Relaxed structures from a DFT study of interstitial H in amorphous In-Zn oxide (In:Zn = 1:1)

They can include metastable forms and reference structures, such as a clean host or a free molecule. Learned potentials proposed many of the starting structures, and made any amorphous part.

A periodic cell (HIn36O90Zn36, charge +1), relaxed in r2SCAN:
163
Lattice="12.7732 0 0 0 12.7732 0 0 0 12.7732" pbc="T T T"
O 10.865 9.458 0.055
O 5.081 8.83 0.197
O 2.033 0.342 0.344
O 7.217 0.907 0.436
O 8.934 5.251 0.378
Zn 9.879 6.954 0.359
Zn 3.544 11.902 0.421
Zn 6.565 11.857 0.447
O 4.207 3.048 0.534
Zn 1.794 9.459 0.529
O 0.895 7.792 0.62
In 0.215 12.021 0.653
O 11.911 4.133 1.022
O 8.238 8.021 1.04
Zn 0.036 2.453 1.099
O 6.133 5.73 1.077
O 3.142 5.838 1.1
In 9.183 9.933 1.11
Zn 9.107 1.052 1.243
Zn 5.792 1.982 1.165
Zn 12.035 8.668 1.441
O 3.126 10.373 1.548
O 4.545 0.447 1.708
O 9.259 11.979 1.685
O 12.213 0.765 1.798
O 0.365 10.315 1.819
O 9.229 2.898 1.921
O 1.697 3.257 1.858
Zn 4.752 4.617 1.892
O 11.022 7.073 1.93
Zn 7.8 4.391 1.998
In 2.732 1.43 2.089
Zn 1.974 7.001 2.103
In 4.944 9.575 2.24
Zn 6.976 7.059 2.282
Zn 11.998 5.399 2.437
O 6.492 11.117 2.382
O 6.212 3.246 2.632
O 5.444 7.849 3.183
O 0.879 5.896 3.32
O 9.419 9.507 3.313
Zn 5.101 12.295 3.305
O 8.11 5.91 3.432
In 1.964 10.519 3.396
O 1.826 0.004 3.521
In 8.439 11.426 3.478
O 2.248 8.326 3.57
In 9.935 7.107 3.736
In 10.146 3.094 3.778
In 2.04 4.197 3.773
O 4.042 4.921 3.751
In 12.459 0.184 3.879
O 4.065 10.72 3.895
O 3.092 2.314 4.033
O 10.859 5.021 4.082
In 5.079 2.888 4.334
O 10.561 12.108 4.331
O 11.862 2.113 4.391
O 11.701 8.173 4.376
In 4.148 6.979 4.577
In 11.03 10.077 4.737
O 0.247 10.925 4.681
O 5.048 0.681 4.835
In 0.77 7.423 4.949
O 8.83 2.099 5.011
Zn 7.729 5.834 5.419
O 8.085 11.872 5.402
In 2.724 0.785 5.499
Zn 9.629 0.448 5.673
O 1.315 3.833 5.652
O 5.85 6.353 5.77
O 9.464 6.729 5.796
Zn 4.298 10.516 5.756
O 2.523 6.588 5.855
Zn 6.362 12.602 5.934
Zn 10.885 5.355 6.112
Zn 7.622 2.894 6.231
O 4.261 8.621 6.199
In 12.547 2.664 6.319
O 5.568 3.201 6.26
O 0.674 0.794 6.425
O 2.763 11.586 6.412
Zn 0.887 10.936 6.522
O 10.019 9.838 6.641
O 6.012 10.741 6.574
O 12.549 6.278 6.651
O 0.9 8.914 6.71
Zn 8.036 10.362 6.797
Zn 5.947 8.002 6.861
O 7.7 4.659 7.027
O 10.922 3.666 7.093
O 7.065 1.178 7.187
In 1.604 5.202 7.184
Zn 9.531 7.976 7.25
O 3.392 1.505 7.399
In 5.409 5 7.365
O 10.19 0.148 7.497
In 2.774 8.483 7.598
O 7.632 8.386 7.656
Zn 10.759 11.092 7.992
In 12.591 7.802 8.144
In 5.339 1.795 8.184
O 3.413 4.633 8.173
O 12.704 11.256 8.185
Zn 0.192 0.487 8.344
Zn 3.03 12.246 8.258
O 0.878 3.489 8.421
In 8.443 0.505 8.549
Zn 5.796 10.858 8.488
O 1.766 6.909 8.647
O 5.208 6.907 8.598
O 7.744 11.255 8.583
Zn 2.677 2.771 8.669
Zn 10.528 2.957 8.828
O 10.651 7.504 8.801
O 4.846 12.457 8.796
Zn 7.807 4.121 8.94
O 5.848 3.737 9.043
O 2.876 10.005 9.065
H 5.232 8.586 9.265
O 8.745 2.47 9.361
O 11.846 1.601 9.544
In 7.257 7.395 9.527
O 1.707 0.006 9.602
In 3.441 6.085 9.741
O 5.619 9.349 9.756
O 8.365 5.66 9.95
O 10.451 10.75 9.911
In 0.972 10.774 10.037
Zn 10.267 5.96 10.112
O 0.106 8.756 10.131
O 6.199 1.426 10.292
O 3.516 2.032 10.366
In 0.125 3.581 10.364
O 10.907 4.146 10.546
In 8.39 10.687 10.459
O 8.823 0 10.602
Zn 4.797 0.197 10.656
O 8.597 8.603 10.67
In 10.781 8.842 10.762
In 10.878 0.26 10.853
In 5.146 3.23 11.094
O 1.325 5.221 11.09
In 3.956 9.657 11.103
Zn 1.97 1.061 11.237
O 3.104 7.647 11.2
In 7.961 1.797 11.373
O 4.084 4.995 11.374
O 6.36 6.971 11.382
In 0.761 7.165 11.412
O 12.476 11.96 11.475
O 11.217 6.91 11.576
O 2.154 10.522 11.767
O 4.924 11.552 11.896
O 0.981 2.611 11.986
O 7.003 3.532 12.02
Zn 7.368 5.425 11.991
O 10.006 1.713 12.268
Zn 7.03 8.579 12.331
O 7.677 10.488 12.415
In 4.604 6.756 12.616
In 10.254 3.754 12.689
In 2.425 4.157 12.699

A periodic cell (HIn36O90Zn36, charge +1), relaxed in HSE06:
163
Lattice="12.7732 0 0 0 12.7732 0 0 0 12.7732" pbc="T T T"
O 10.827 9.41 0.048
O 5.059 8.825 0.211
O 2.032 0.365 0.351
O 7.181 0.916 0.411
O 4.274 3.106 0.437
O 8.954 5.262 0.384
Zn 9.882 6.981 0.363
Zn 6.584 11.845 0.452
Zn 3.551 11.939 0.458
O 0.899 7.809 0.602
Zn 1.787 9.483 0.557
In 0.239 12.035 0.632
O 11.888 4.103 1.029
O 8.221 8.047 1.039
Zn 0.082 2.474 1.08
O 6.147 5.741 1.068
O 3.161 5.853 1.068
In 9.177 9.941 1.099
Zn 9.045 1.068 1.247
Zn 5.75 1.972 1.169
Zn 12.033 8.665 1.417
O 3.121 10.401 1.563
O 9.18 11.981 1.684
O 4.487 0.493 1.759
O 12.268 0.771 1.791
O 0.345 10.344 1.806
O 9.214 2.9 1.949
O 1.754 3.256 1.863
Zn 4.774 4.611 1.863
O 11.02 7.071 1.943
Zn 7.802 4.394 2.023
Zn 1.963 6.989 2.081
In 2.652 1.39 2.172
In 4.91 9.561 2.249
Zn 6.974 7.071 2.284
Zn 11.989 5.386 2.425
O 6.447 11.105 2.381
O 6.201 3.224 2.634
O 5.416 7.843 3.192
O 0.876 5.876 3.281
O 9.411 9.515 3.295
Zn 5.056 12.273 3.315
O 8.112 5.926 3.44
In 1.932 10.513 3.399
O 2.164 8.36 3.522
In 8.407 11.393 3.474
O 1.794 12.756 3.565
O 4.067 4.883 3.719
In 9.954 7.066 3.748
In 12.421 0.15 3.847
In 10.143 3.071 3.788
In 2.061 4.224 3.795
O 4.032 10.69 3.908
O 3.063 2.301 4.082
O 10.856 4.989 4.081
In 5.059 2.854 4.319
O 10.537 12.08 4.302
O 11.825 2.052 4.409
O 11.684 8.159 4.405
In 4.186 6.92 4.585
In 11.005 10.06 4.728
O 0.212 10.921 4.683
O 5.03 0.657 4.845
In 0.774 7.421 4.916
O 8.832 2.092 5.017
Zn 7.744 5.839 5.441
O 8.056 11.847 5.384
In 2.723 0.78 5.548
O 1.281 3.829 5.64
Zn 9.612 0.42 5.651
O 2.498 6.464 5.675
O 5.858 6.352 5.788
O 9.484 6.712 5.802
Zn 4.282 10.476 5.761
Zn 6.346 12.582 5.951
Zn 10.92 5.348 6.115
Zn 7.607 2.869 6.231
O 5.579 3.192 6.222
In 12.545 2.647 6.297
O 4.202 8.578 6.252
O 2.757 11.578 6.441
O 0.701 0.818 6.475
Zn 0.869 10.95 6.517
O 12.584 6.28 6.642
O 10.015 9.839 6.629
O 5.989 10.714 6.59
O 0.909 8.911 6.707
Zn 8.025 10.351 6.808
Zn 5.915 7.986 6.908
O 7.694 4.638 7.027
O 10.959 3.66 7.098
In 1.632 5.207 7.146
O 7.056 1.156 7.202
Zn 9.538 7.98 7.245
O 3.414 1.515 7.419
In 5.44 4.967 7.351
O 10.175 0.133 7.479
O 7.632 8.379 7.658
In 2.748 8.609 7.667
Zn 10.767 11.091 7.989
O 3.441 4.671 8.13
In 12.616 7.783 8.129
In 5.347 1.772 8.206
O 12.713 11.264 8.197
Zn 3.027 12.235 8.298
Zn 0.212 0.495 8.376
In 8.456 0.499 8.543
O 0.914 3.543 8.453
Zn 5.807 10.858 8.506
O 1.829 6.938 8.586
O 5.276 6.889 8.617
O 7.748 11.258 8.595
Zn 2.705 2.81 8.665
Zn 10.55 2.957 8.834
O 10.685 7.49 8.779
O 4.848 12.452 8.812
O 5.847 3.712 9.023
Zn 7.808 4.11 8.952
O 2.859 10.081 9.112
O 8.761 2.456 9.344
H 5.248 8.577 9.322
In 7.286 7.384 9.529
O 1.703 0.01 9.644
O 11.86 1.614 9.561
In 3.489 6.122 9.694
O 5.586 9.368 9.789
O 8.384 5.662 9.929
O 10.46 10.7 9.891
Zn 10.281 5.957 10.112
O 0.125 8.745 10.111
In 0.938 10.795 10.063
O 6.21 1.425 10.289
O 3.543 2.051 10.359
In 0.148 3.635 10.371
In 8.428 10.684 10.449
O 8.86 0 10.589
O 10.928 4.143 10.557
Zn 4.817 0.2 10.666
O 8.606 8.604 10.652
In 10.789 8.819 10.74
In 10.883 0.328 10.879
In 5.163 3.255 11.083
O 1.322 5.253 11.12
In 3.94 9.682 11.138
Zn 2.004 1.105 11.241
O 3.125 7.667 11.163
O 4.094 5.027 11.32
In 7.958 1.789 11.354
O 6.377 6.986 11.382
In 0.785 7.19 11.408
O 12.414 11.949 11.491
O 11.229 6.916 11.565
O 2.122 10.521 11.777
O 7.046 3.552 11.934
O 4.904 11.567 11.923
O 1.013 2.653 11.974
Zn 7.383 5.441 12.009
O 9.976 1.734 12.278
Zn 7.02 8.598 12.325
O 7.691 10.495 12.389
In 4.615 6.759 12.585
In 10.244 3.762 12.69
In 2.465 4.171 12.682

A periodic cell (HIn36O90Zn36, charge +1), relaxed in r2SCAN:
163
Lattice="12.7732 0 0 0 12.7732 0 0 0 12.7732" pbc="T T T"
O 10.936 9.534 0.098
O 8.964 5.257 0.176
O 5.107 8.751 0.229
O 2.034 0.314 0.318
Zn 3.515 11.826 0.347
O 7.186 0.901 0.394
Zn 9.885 6.946 0.372
O 4.198 2.978 0.458
Zn 1.85 9.418 0.484
Zn 6.615 11.82 0.522
In 0.208 11.99 0.636
O 0.909 7.778 0.651
O 8.259 8.003 1.043
Zn 0.029 2.431 1.109
O 11.891 4.107 1.084
O 6.151 5.657 1.103
O 3.166 5.78 1.13
In 9.214 9.915 1.13
Zn 9.097 1.04 1.201
Zn 5.687 1.851 1.163
Zn 7.552 4.152 1.41
Zn 12.064 8.662 1.486
O 3.141 10.332 1.554
O 4.492 0.365 1.721
O 9.214 11.985 1.684
O 12.22 0.735 1.791
O 9.14 2.916 1.806
O 0.403 10.303 1.818
O 1.707 3.216 1.867
O 11.023 7.075 1.936
Zn 4.722 4.617 1.952
In 2.689 1.357 2.102
Zn 1.992 6.971 2.112
Zn 7.001 6.983 2.304
In 4.941 9.534 2.263
O 6.49 11.088 2.425
Zn 11.99 5.411 2.471
O 6.11 3.166 2.57
O 5.432 7.794 3.179
O 0.889 5.88 3.336
O 9.431 9.526 3.325
Zn 5.083 12.258 3.327
In 1.959 10.494 3.388
In 8.436 11.428 3.495
O 1.795 12.76 3.538
O 8.12 6.101 3.577
O 2.26 8.293 3.581
In 10.02 3.155 3.691
In 2.04 4.174 3.777
O 4.04 4.904 3.814
In 9.932 7.147 3.767
In 12.434 0.179 3.877
O 4.046 10.701 3.908
O 3.079 2.284 4.037
O 10.834 5.015 4.084
In 5.075 2.821 4.327
O 11.728 8.195 4.341
O 10.546 12.096 4.325
O 11.698 2.077 4.372
In 4.129 6.986 4.597
In 11.047 10.085 4.745
O 0.257 10.919 4.706
O 5.042 0.642 4.857
O 8.749 2.106 4.935
In 0.779 7.428 4.965
O 8.074 11.906 5.415
In 2.687 0.792 5.519
Zn 7.728 5.921 5.477
Zn 9.633 0.507 5.621
O 1.25 3.807 5.63
Zn 4.25 10.55 5.782
O 5.817 6.422 5.896
O 2.524 6.577 5.91
O 9.512 6.754 5.864
Zn 6.339 12.572 5.988
Zn 10.866 5.349 6.115
O 4.223 8.65 6.112
Zn 7.576 2.883 6.196
In 12.452 2.651 6.26
O 5.517 3.173 6.259
O 0.648 0.825 6.413
Zn 0.929 10.883 6.544
O 2.763 11.625 6.45
O 12.516 6.304 6.623
O 6.023 10.651 6.575
Zn 5.983 8.236 6.703
O 0.969 8.89 6.735
O 10.05 9.87 6.659
Zn 8.097 10.421 6.796
O 7.652 4.646 6.975
O 10.87 3.663 7.096
O 7.039 1.192 7.208
In 1.524 5.185 7.164
In 5.34 4.969 7.326
Zn 9.573 8.011 7.272
O 3.4 1.484 7.421
O 10.2 0.19 7.451
In 2.855 8.328 7.638
O 7.635 8.38 7.62
Zn 10.797 11.146 7.991
O 3.375 4.652 8.144
In 12.59 7.839 8.141
In 5.323 1.818 8.229
O 12.738 11.26 8.196
Zn 0.236 0.493 8.345
Zn 3.096 12.271 8.29
O 0.831 3.495 8.401
In 8.466 0.525 8.52
Zn 5.809 10.714 8.513
Zn 2.637 2.791 8.619
O 4.609 7.148 8.6
O 7.769 11.27 8.566
O 1.624 6.842 8.682
Zn 10.527 2.959 8.843
O 10.67 7.583 8.838
O 4.936 12.412 8.795
Zn 7.818 4.18 8.864
O 2.942 9.948 9.047
O 5.847 3.806 9.053
H 4.96 7.905 9.136
O 8.715 2.516 9.358
O 11.838 1.585 9.542
O 1.751 0.014 9.607
In 7.33 7.646 9.567
O 8.376 5.774 9.822
In 3.167 5.953 9.846
O 5.8 9.285 9.806
O 10.439 10.839 9.921
In 1.075 10.769 10.031
Zn 10.298 6.022 10.108
O 0.138 8.802 10.16
O 6.148 1.486 10.323
O 3.401 2.234 10.335
In 0.132 3.539 10.355
O 10.928 4.186 10.519
In 8.357 10.719 10.473
O 8.784 0.035 10.581
O 8.717 8.659 10.738
Zn 5.146 12.724 10.666
In 10.885 0.199 10.828
In 10.855 8.942 10.809
In 4.055 9.544 11.014
In 5.109 3.22 11.138
O 1.335 5.209 11.097
Zn 2.049 1.093 11.234
O 6.384 6.965 11.325
O 3.057 7.609 11.265
In 7.973 1.83 11.361
O 4.099 5.001 11.407
In 0.721 7.17 11.442
O 12.509 11.92 11.453
O 11.25 6.956 11.584
Zn 7.497 5.437 11.676
O 2.29 10.5 11.748
O 0.946 2.599 12.009
O 5.015 11.447 11.971
O 7.029 3.573 12.073
O 10.027 1.698 12.235
Zn 7.022 8.576 12.383
O 7.716 10.474 12.446
In 10.31 3.745 12.648
In 4.639 6.705 12.616
In 2.426 4.107 12.718

A periodic cell (HIn36O90Zn36, charge +1), relaxed in HSE06:
163
Lattice="12.7732 0 0 0 12.7732 0 0 0 12.7732" pbc="T T T"
O 10.903 9.499 0.089
O 8.99 5.262 0.167
O 5.092 8.745 0.244
O 2.037 0.333 0.317
O 7.165 0.904 0.375
O 4.245 3.023 0.389
Zn 9.889 6.963 0.386
Zn 3.512 11.839 0.374
Zn 1.846 9.434 0.491
Zn 6.623 11.81 0.524
O 0.913 7.787 0.634
In 0.233 12.006 0.621
O 8.249 8.023 1.04
Zn 5.653 1.846 1.148
Zn 0.068 2.451 1.091
O 11.872 4.085 1.094
O 6.163 5.66 1.099
O 3.177 5.789 1.103
In 9.208 9.918 1.123
Zn 9.056 1.043 1.194
Zn 7.539 4.128 1.375
Zn 12.063 8.661 1.455
O 3.133 10.341 1.565
O 4.448 0.396 1.748
O 9.159 11.981 1.688
O 12.266 0.742 1.781
O 9.13 2.913 1.819
O 0.392 10.325 1.797
O 1.754 3.21 1.864
Zn 4.733 4.621 1.94
O 11.021 7.081 1.959
Zn 1.978 6.956 2.1
In 2.633 1.324 2.152
Zn 6.995 6.993 2.307
In 4.912 9.519 2.273
O 6.458 11.068 2.422
Zn 11.973 5.402 2.475
O 6.09 3.146 2.563
O 5.384 7.776 3.174
O 0.885 5.859 3.319
O 9.431 9.537 3.313
Zn 5.046 12.235 3.322
In 1.931 10.48 3.387
In 8.408 11.397 3.488
O 8.113 6.174 3.612
O 2.192 8.31 3.554
O 1.767 12.738 3.561
In 10.024 3.13 3.688
In 12.411 0.155 3.847
In 2.045 4.177 3.784
O 4.037 4.879 3.798
In 9.943 7.132 3.792
O 4.015 10.677 3.911
O 3.047 2.264 4.069
O 10.813 4.989 4.084
In 5.048 2.781 4.298
O 10.539 12.08 4.307
O 11.7 2.05 4.358
O 11.705 8.184 4.395
In 4.142 6.951 4.613
In 11.027 10.079 4.747
O 0.232 10.908 4.706
O 5.033 0.622 4.847
O 8.766 2.096 4.936
In 0.776 7.422 4.952
O 8.053 11.887 5.393
Zn 7.736 5.934 5.505
Zn 9.62 0.476 5.61
In 2.683 0.785 5.554
O 1.236 3.817 5.623
O 2.505 6.535 5.831
Zn 4.248 10.528 5.78
O 5.799 6.392 5.917
O 9.527 6.738 5.891
Zn 6.331 12.572 5.992
Zn 10.888 5.342 6.123
O 4.198 8.628 6.127
In 12.456 2.644 6.223
Zn 7.569 2.853 6.184
O 5.534 3.138 6.204
O 0.668 0.853 6.447
Zn 0.923 10.878 6.542
O 2.76 11.622 6.459
O 12.54 6.299 6.626
O 6.002 10.667 6.6
O 0.978 8.881 6.742
O 10.031 9.875 6.655
Zn 5.927 8.168 6.788
Zn 8.069 10.417 6.802
O 7.641 4.619 6.965
O 10.914 3.65 7.1
In 1.545 5.189 7.149
O 7.033 1.175 7.228
In 5.352 4.894 7.287
Zn 9.566 8.018 7.281
O 10.183 0.18 7.445
O 3.425 1.49 7.428
O 7.614 8.365 7.639
In 2.851 8.381 7.667
Zn 10.797 11.145 7.993
O 3.402 4.686 8.125
In 12.608 7.822 8.133
O 12.742 11.264 8.2
In 5.329 1.78 8.26
Zn 3.098 12.243 8.309
Zn 0.252 0.497 8.362
O 0.873 3.539 8.435
In 8.473 0.525 8.521
Zn 5.824 10.729 8.539
Zn 2.667 2.813 8.616
O 4.626 7.229 8.61
O 7.78 11.273 8.583
O 1.66 6.859 8.652
Zn 10.553 2.946 8.848
O 10.699 7.582 8.826
O 4.93 12.412 8.831
Zn 7.824 4.179 8.857
O 5.852 3.773 9.025
O 2.934 9.983 9.061
H 4.956 7.975 9.172
O 8.73 2.513 9.349
O 1.753 0.008 9.625
O 11.852 1.586 9.559
In 7.33 7.66 9.586
O 8.375 5.784 9.812
In 3.193 5.99 9.823
O 5.788 9.303 9.842
O 10.455 10.831 9.925
In 1.061 10.776 10.04
Zn 10.299 6.027 10.113
O 0.15 8.798 10.155
O 6.165 1.489 10.335
O 3.45 2.22 10.318
In 0.155 3.591 10.359
O 10.95 4.189 10.527
In 8.392 10.725 10.472
O 8.811 0.041 10.573
O 8.734 8.671 10.712
Zn 5.128 12.752 10.694
In 10.892 0.22 10.831
In 10.865 8.933 10.794
In 4.047 9.563 11.033
In 5.133 3.243 11.116
O 1.358 5.243 11.098
Zn 2.069 1.121 11.225
In 7.979 1.827 11.349
O 6.4 6.979 11.335
O 3.074 7.626 11.252
O 4.122 5.027 11.362
In 0.732 7.184 11.44
O 12.484 11.916 11.465
O 11.265 6.964 11.576
Zn 7.522 5.452 11.673
O 2.278 10.503 11.746
O 0.984 2.643 11.991
O 7.058 3.58 12.045
O 5.001 11.464 11.993
O 10.012 1.709 12.235
Zn 7.005 8.598 12.39
O 7.729 10.482 12.428
In 10.31 3.742 12.648
In 4.649 6.707 12.6
In 2.467 4.119 12.701

A periodic cell (HIn36O90Zn36, charge -1), relaxed in r2SCAN:
163
Lattice="12.7732 0 0 0 12.7732 0 0 0 12.7732" pbc="T T T"
O 10.996 9.604 0.059
O 9.007 5.265 0.153
O 5.201 8.849 0.218
O 1.99 0.305 0.37
O 7.146 0.917 0.369
O 4.272 3.112 0.386
Zn 9.882 6.962 0.36
Zn 1.918 9.414 0.413
Zn 6.568 11.839 0.411
Zn 3.501 11.864 0.375
O 0.953 7.805 0.575
In 0.17 11.945 0.64
O 8.305 8.04 1.013
Zn 5.646 1.871 1.128
Zn 0.071 2.398 1.086
O 6.189 5.689 1.081
O 3.25 5.86 1.116
In 9.254 9.954 1.071
Zn 9.017 1.029 1.167
Zn 7.521 4.155 1.343
Zn 12.104 8.665 1.428
O 11.625 3.836 1.453
O 3.161 10.332 1.545
O 4.44 0.429 1.747
O 9.027 2.892 1.745
O 9.281 12.002 1.664
O 12.268 0.701 1.822
O 0.427 10.281 1.83
O 1.725 3.242 1.881
Zn 4.759 4.651 1.92
O 11.083 7.068 1.888
Zn 2.016 7.002 2.063
In 2.611 1.343 2.171
In 4.989 9.564 2.236
Zn 7.029 7.017 2.275
O 6.499 11.151 2.378
O 6.103 3.161 2.537
Zn 12.024 5.412 2.459
O 5.432 7.801 3.127
O 0.917 5.886 3.257
O 9.475 9.524 3.278
Zn 5.082 12.271 3.317
In 1.989 10.47 3.383
In 8.459 11.42 3.444
In 10.149 3.155 3.493
O 8.191 6.137 3.502
O 2.295 8.285 3.578
O 1.821 12.723 3.588
In 9.999 7.147 3.739
O 4.069 4.871 3.761
In 12.467 0.141 3.894
In 2.054 4.224 3.854
O 4.081 10.682 3.904
O 3.036 2.298 4.08
O 10.866 5.018 4.091
O 11.727 2.044 4.341
In 5.056 2.833 4.283
O 11.786 8.18 4.326
O 10.578 12.071 4.292
In 4.145 6.976 4.565
In 11.074 10.067 4.721
O 0.291 10.87 4.72
O 5.045 0.673 4.828
O 8.856 2.141 4.815
In 0.832 7.392 4.956
Zn 7.793 5.914 5.392
O 8.088 11.899 5.355
Zn 9.649 0.522 5.541
In 2.702 0.804 5.567
O 1.178 3.76 5.654
O 2.496 6.322 5.713
O 5.875 6.37 5.694
O 9.562 6.764 5.838
Zn 4.247 10.467 5.782
Zn 6.363 12.61 5.943
Zn 7.668 2.895 6.073
Zn 10.901 5.341 6.099
In 12.39 2.583 6.25
O 5.593 3.172 6.192
O 4.213 8.569 6.198
O 0.642 0.79 6.407
O 2.778 11.616 6.438
O 12.578 6.306 6.6
O 10.106 9.88 6.617
O 5.968 10.776 6.555
Zn 0.95 10.87 6.559
Zn 8.054 10.393 6.718
Zn 5.959 8.013 6.811
O 1.056 8.845 6.793
O 7.745 4.633 6.893
O 7.137 1.228 7.122
O 10.94 3.703 7.159
In 5.442 4.974 7.239
In 1.526 5.105 7.197
Zn 9.544 8.041 7.236
O 10.271 0.233 7.361
O 3.432 1.555 7.421
O 7.663 8.524 7.518
In 2.915 8.433 7.845
Zn 10.79 11.17 7.95
In 5.412 1.825 8.149
O 3.404 4.734 8.147
In 12.519 7.865 8.096
O 12.743 11.248 8.193
Zn 3.125 12.228 8.299
Zn 0.221 0.508 8.353
O 7.848 11.354 8.428
In 8.551 0.57 8.465
O 0.922 3.422 8.505
O 5.586 6.777 8.468
Zn 5.856 10.862 8.479
Zn 2.754 2.816 8.727
Zn 7.846 4.206 8.802
O 10.624 7.628 8.814
O 4.955 12.528 8.786
Zn 10.577 2.979 8.903
O 5.876 3.783 8.98
H 1.647 6.755 9.149
O 3.05 10.195 9.067
O 0.768 6.313 9.213
O 8.741 2.543 9.334
O 11.799 1.547 9.545
In 7.235 7.656 9.482
O 1.741 0.043 9.589
In 3.837 6.343 9.591
O 8.389 5.787 9.782
O 6.065 9.606 9.935
O 10.382 10.87 9.879
In 1.078 10.804 10.049
Zn 10.275 6.045 10.095
O 0.145 8.85 10.14
O 6.152 1.556 10.314
O 3.488 2.063 10.431
In 0.182 3.66 10.415
In 8.203 10.704 10.37
O 8.735 0.027 10.539
Zn 4.766 0.293 10.65
O 10.94 4.206 10.57
O 8.679 8.659 10.685
In 10.837 0.162 10.813
In 10.812 8.997 10.757
In 4.205 9.715 11.006
In 5.142 3.33 11.073
O 4.042 5.089 11.245
O 3.295 7.749 11.172
Zn 1.924 1.051 11.258
In 7.948 1.827 11.321
O 6.404 6.985 11.338
In 0.596 7.113 11.396
O 12.511 11.948 11.446
Zn 7.56 5.474 11.625
O 11.175 7.023 11.56
O 1.021 5.145 11.675
O 2.329 10.554 11.736
O 4.965 11.661 11.911
O 0.893 2.531 12.017
O 7.066 3.618 12.034
O 9.999 1.668 12.216
Zn 7.096 8.603 12.315
O 7.755 10.525 12.423
In 4.674 6.773 12.592
In 10.297 3.7 12.664
In 2.466 4.15 12.763

A periodic cell (HIn36O90Zn36, charge -1), relaxed in HSE06:
163
Lattice="12.7732 0 0 0 12.7732 0 0 0 12.7732" pbc="T T T"
In 2.519 4.177 0.008
O 10.973 9.581 0.05
O 9.028 5.253 0.149
O 2 0.349 0.34
O 4.314 3.141 0.346
O 5.211 8.848 0.257
O 7.138 0.925 0.354
Zn 9.869 6.968 0.397
Zn 1.922 9.45 0.421
Zn 6.576 11.837 0.412
Zn 3.498 11.884 0.371
O 0.954 7.849 0.602
In 0.21 11.984 0.61
Zn 0.114 2.439 1.024
O 8.303 8.066 1.02
Zn 5.633 1.871 1.126
O 6.222 5.697 1.09
O 3.295 5.886 1.122
In 9.254 9.967 1.058
Zn 9.005 1.036 1.151
Zn 7.533 4.138 1.317
O 11.672 3.873 1.358
Zn 12.094 8.699 1.434
O 3.161 10.36 1.556
O 9.235 12.001 1.667
O 4.416 0.446 1.757
O 12.308 0.734 1.781
O 9.056 2.894 1.762
O 0.417 10.335 1.816
O 1.771 3.236 1.869
Zn 4.799 4.664 1.927
O 11.087 7.086 1.915
Zn 2.017 6.998 2.063
In 2.589 1.328 2.189
Zn 7.034 7.036 2.291
In 4.968 9.559 2.251
Zn 12.018 5.403 2.444
O 6.473 11.138 2.38
O 6.103 3.147 2.543
O 0.919 5.869 3.243
O 5.416 7.809 3.152
O 9.487 9.537 3.265
Zn 5.049 12.259 3.316
In 1.968 10.473 3.379
In 8.43 11.385 3.43
In 10.12 3.145 3.526
O 8.198 6.202 3.546
O 2.244 8.309 3.57
O 1.788 12.723 3.587
In 12.438 0.124 3.83
In 2.076 4.227 3.833
O 4.084 4.85 3.757
In 10.024 7.129 3.769
O 4.053 10.669 3.913
O 3.032 2.283 4.088
O 10.869 4.993 4.085
O 11.7 2.01 4.318
In 5.048 2.809 4.277
O 10.575 12.058 4.262
O 11.777 8.172 4.378
In 4.174 6.95 4.582
In 11.062 10.067 4.719
O 0.274 10.865 4.715
O 5.047 0.665 4.822
O 8.846 2.141 4.832
In 0.837 7.39 4.95
O 8.067 11.88 5.324
Zn 7.81 5.938 5.431
Zn 9.626 0.492 5.512
In 2.686 0.807 5.58
O 1.164 3.73 5.604
O 2.498 6.28 5.628
O 5.877 6.374 5.724
Zn 4.227 10.439 5.791
O 9.605 6.742 5.869
Zn 6.356 12.598 5.946
Zn 7.645 2.883 6.085
Zn 10.946 5.33 6.116
In 12.376 2.559 6.2
O 5.598 3.181 6.168
O 4.17 8.546 6.243
O 0.657 0.816 6.432
O 2.765 11.621 6.435
O 12.65 6.276 6.628
O 10.087 9.886 6.599
Zn 0.945 10.848 6.554
O 5.954 10.759 6.553
Zn 8.044 10.391 6.722
Zn 5.928 8.012 6.85
O 1.038 8.818 6.812
O 7.74 4.627 6.899
O 7.123 1.215 7.137
In 1.583 5.053 7.115
O 10.983 3.68 7.158
In 5.464 4.963 7.248
Zn 9.549 8.053 7.239
O 10.235 0.205 7.328
O 3.449 1.568 7.408
O 7.657 8.508 7.528
In 2.863 8.407 7.88
Zn 10.789 11.168 7.942
O 3.419 4.743 8.114
In 12.556 7.81 8.138
In 5.411 1.815 8.155
O 12.745 11.229 8.193
Zn 3.118 12.207 8.299
Zn 0.223 0.485 8.355
O 7.842 11.365 8.426
In 8.56 0.576 8.459
O 0.963 3.485 8.546
O 5.579 6.767 8.493
Zn 5.862 10.874 8.477
Zn 2.764 2.813 8.723
Zn 7.862 4.196 8.804
O 10.646 7.642 8.806
O 4.94 12.525 8.788
Zn 10.636 2.955 8.923
O 5.881 3.764 8.966
O 3.026 10.171 9.066
O 8.771 2.54 9.325
H 1.473 6.376 9.299
O 0.52 6.22 9.388
O 11.759 1.462 9.506
In 7.226 7.657 9.492
O 1.744 0.03 9.595
In 3.818 6.362 9.582
O 8.388 5.791 9.776
O 6.062 9.618 9.939
O 10.369 10.867 9.871
Zn 10.271 6.056 10.087
In 1.072 10.805 10.054
O 0.137 8.856 10.162
O 6.165 1.561 10.303
O 3.525 2.062 10.409
In 0.256 3.899 10.425
In 8.201 10.708 10.355
O 8.734 0.026 10.525
Zn 4.78 0.301 10.647
O 10.981 4.22 10.565
O 8.675 8.675 10.656
In 10.791 9.006 10.744
In 10.825 0.147 10.803
In 4.213 9.732 11.004
In 5.159 3.343 11.053
Zn 1.922 1.117 11.217
O 4.059 5.101 11.217
O 3.389 7.777 11.163
In 7.95 1.823 11.303
O 6.436 6.998 11.357
O 12.48 11.922 11.449
In 0.508 7.163 11.465
Zn 7.583 5.48 11.624
O 11.132 7.041 11.572
O 2.333 10.562 11.728
O 1.09 5.25 11.778
O 0.936 2.629 11.949
O 4.961 11.667 11.913
O 7.083 3.617 12.008
O 9.981 1.676 12.2
Zn 7.094 8.624 12.324
O 7.768 10.537 12.406
In 10.307 3.695 12.639
In 4.702 6.783 12.581
